Relaxed structures: La2Ru3Fe

One point defect at a time was put into La2Ru3Fe: La-on-Fe antisite; Ru vacancy. The perfect cell has 24 atoms. Its lattice was held, and the atoms relaxed.

A neutral La-on-Fe antisite in La2Ru3Fe (R-3m), 24-atom cell, spin-polarized, relaxed in PBEsol:
{"group": "R-3m", "cell": {"a": 10.912, "c": 12.448}, "sites": [["Fe", "9e", 0, 0.5, 0], ["La", "3a", 0, 0, 0], ["La", "6c", 0, 0, 0.3794], ["La", "18h", 0.0122, 0.5061, 0.3765], ["Ru", "18g", 0, 0.2489, 0.5], ["Ru", "18h", 0.0871, 0.1743, 0.1737]]}

A neutral Ru vacancy in La2Ru3Fe (R-3m), 24-atom cell, spin-polarized, relaxed in PBEsol:
{"group": "C2/m", "cell": {"a": 10.419, "b": 10.912, "c": 7.544, "beta": 93.84}, "sites": [["Fe", "4h", 0, 0.2524, 0.5], ["Fe", "4i", 0.2368, 0, 0.0106], ["La", "4i", 0.1202, 0.5, 0.3628], ["La", "4i", 0.1224, 0, 0.3826], ["La", "8j", 0.124, 0.2557, 0.1217], ["Ru", "2a", 0, 0, 0], ["Ru", "4f", 0.25, 0.25, 0.5], ["Ru", "8j", 0.1245, 0.1275, 0.7547], ["Ru", "8j", 0.1324, 0.3797, 0.7446]]}
